Relaxed point defects in Cu2CdSiS4 (I-42m)

Each is one defect in a periodic cell, named by the atoms that it adds and removes. Nearby atoms may have rearranged, and its site needn't be the most stable one. Unless it was free, the lattice is the bulk crystal's, which may come from another functional.

P in place of one S atom (Cd6Cu12PS23Si6, charge +1), loosely relaxed in r2SCAN:
48
Lattice="2.7284 -8.1853 -5.1257 2.7284 8.1853 -5.1257 8.1853 -2.7284 5.1257" pbc="T T T"
Cu 8.27 -0.125 -7.694
Cu 5.468 -2.719 -7.609
S 9.8 -1.448 -6.604
S 6.657 -4.272 -6.426
S 4.443 -1.054 -6.413
S 4.214 4.262 -6.348
P 7.455 0.903 -5.915
Si 10.732 -0.073 -5.308
Si 5.468 -5.499 -5.142
Cd 8.213 -2.771 -5.075
Cd 13.5 -2.596 -5.088
Cd 2.75 2.649 -4.98
Si 5.37 5.561 -5.031
Si 5.661 -0.072 -4.909
S 9.041 0.993 -4.36
S 6.651 -6.671 -3.812
S 9.8 -4.274 -3.771
S 4.265 -4.243 -3.847
S 11.902 -1.056 -3.786
S 6.54 4.321 -3.759
S 4.149 6.76 -3.781
S 4.374 1.157 -3.711
S 6.633 -1.418 -3.588
Cu 2.401 -4.998 -2.947
Cu 8.221 -5.486 -2.638
Cu 2.748 0.011 -2.552
Cu 10.97 -2.756 -2.501
Cu 8.196 -0.11 -2.518
Cu 5.489 2.726 -2.479
Cu 5.398 -2.859 -2.37
S 9.315 -7.027 -1.349
S 7.099 -3.999 -1.298
S 3.889 -1.537 -1.269
S 9.456 -1.529 -1.294
S 1.516 1.515 -1.324
S 7.065 1.529 -1.319
S 9.395 3.918 -1.318
Cd 4.735 -4.857 -0.731
Cd 10.956 -5.414 -0.163
Si 8.22 -2.733 -0.016
Cd 5.496 0.025 -0.018
Si 8.245 2.698 0.033
S 9.472 -3.924 1.274
S 7.034 -1.543 1.287
S 9.418 1.53 1.393
Cu 5.584 -2.868 2.391
Cu 8.173 -0.004 2.575
Cu 8.465 -5.103 2.855

P in place of one S atom (Cd12Cu24PS47Si12, charge -1), relaxed in r2SCAN:
96
Lattice="-8.1853 -8.1853 -5.1257 -8.1853 8.1853 5.1257 -5.4569 5.4569 -10.2514" pbc="T T T"
Cd -13.63 -2.713 -15.29
Cu -13.639 -0.008 -12.799
P -12.449 -1.536 -11.705
S -9.381 1.522 -11.557
S -14.842 1.558 -11.586
Si -13.608 -2.684 -10.294
Cd -11.016 -0.094 -10.332
Si -8.194 2.725 -10.262
Cd -10.921 5.441 -10.253
Cd -10.942 -5.397 -10.236
Cd -16.315 -0.026 -10.246
Si -13.645 2.718 -10.24
S -9.359 -1.543 -8.914
S -6.997 1.544 -8.926
S -12.455 1.555 -8.906
S -14.851 3.923 -8.932
S -9.376 3.918 -8.926
S -17.9 6.994 -8.942
S -12.463 6.981 -8.927
S -7.032 7.02 -8.918
Cu -10.919 -2.738 -7.708
Cu -13.65 -0.006 -7.704
Cu -8.174 -0.01 -7.699
Cu -16.364 2.709 -7.693
Cu -10.897 2.715 -7.693
Cu -5.476 2.745 -7.681
Cu -19.105 5.444 -7.656
Cu -13.642 5.438 -7.693
Cu -8.195 5.456 -7.682
Cu -16.376 8.172 -7.679
Cu -10.926 8.169 -7.695
S -9.744 -4.276 -6.456
S -12.109 -1.195 -6.463
S -6.633 -1.193 -6.464
S -9.721 1.174 -6.454
S -17.534 4.248 -6.454
S -12.098 4.259 -6.455
S -12.12 9.708 -6.472
S -15.185 1.176 -6.449
S -6.679 4.256 -6.436
S -15.178 6.632 -6.45
S -9.73 6.653 -6.445
Cd -8.196 -2.727 -5.154
Si -10.922 -0.011 -5.135
Si -5.456 -0.003 -5.125
Cd -13.651 2.727 -5.135
Cd -8.191 2.73 -5.132
Si -16.376 5.45 -5.111
Si -10.922 5.461 -5.124
Cd -13.661 8.188 -5.13
Si -10.923 10.884 -5.135
S -6.652 -4.249 -3.83
S -9.73 -1.2 -3.805
S -4.27 -1.195 -3.791
S -12.116 1.178 -3.806
S -6.657 1.174 -3.798
S -15.17 4.254 -3.792
S -9.743 4.264 -3.794
S -4.306 4.26 -3.771
S -6.663 6.619 -3.771
S -12.112 6.656 -3.798
S -9.713 9.698 -3.816
S -12.081 12.068 -3.796
Cu -5.447 -2.754 -2.566
Cu -10.923 -2.724 -2.563
Cu -13.651 0 -2.56
Cu -8.177 -0.031 -2.57
Cu -2.74 -0.001 -2.555
Cu -16.373 2.729 -2.555
Cu -10.913 2.704 -2.576
Cu -5.493 2.729 -2.559
Cu -13.626 5.439 -2.566
Cu -8.212 5.455 -2.557
Cu -10.935 8.2 -2.556
S -6.992 -1.556 -1.326
S -12.47 -1.549 -1.334
S -14.846 1.528 -1.315
S -9.372 1.522 -1.339
S -3.954 1.536 -1.335
S -12.44 3.905 -1.335
S -7.019 3.922 -1.318
S -9.4 6.999 -1.317
S -12.46 9.392 -1.315
Cd -10.929 -0.006 -0.014
Si -13.644 2.727 -0.003
Si -8.199 2.718 0.001
Si -2.759 2.722 -0.007
Cd -10.925 5.449 0.007
Cd -5.471 5.468 -0.009
Si -8.207 8.192 0.006
S -9.382 3.911 1.336
S -3.943 3.925 1.324
S -7.012 6.999 1.33
S -9.396 9.387 1.328
Cu -8.213 5.471 2.573
S -9.715 6.676 3.828
